Relaxed structures from a DFT study of the gas-phase reaction WCl5 + SiH(OSiH3)3 → WHCl4 + SiCl(OSiH3)3; second reactant: a molecular model of a hydride, surface modeled: silica

They can include metastable forms and fragments. Learned potentials proposed many of the starting structures.

The reactants' complex (5 Cl, 10 H, 3 O, 4 Si and 1 W atoms, doublet), relaxed in ωB97X-D3(BJ):
23
pbc="F F F"
W 1.218 -1.005 -2.41
Cl 3.47 -0.804 -1.907
Cl 1.214 -3.045 -1.408
Cl -1.084 -1.158 -2.731
Cl 1.089 1.22 -2.861
Cl 1.642 -1.696 -4.499
Si -2.649 1.275 -0.851
H -1.797 1.903 -1.885
H -3.347 2.323 -0.067
H -3.643 0.366 -1.466
O -1.71 0.442 0.223
Si -0.646 -0.74 0.446
H -1.09 -2.052 -0.002
O -0.227 -0.814 2.007
Si -0.397 -0.015 3.44
H 0.956 0.219 4
H -1.086 1.28 3.222
H -1.187 -0.864 4.361
O 0.796 -0.307 -0.345
Si 1.924 0.663 0.501
H 1.103 1.493 1.412
H 2.626 1.542 -0.442
H 2.824 -0.224 1.262
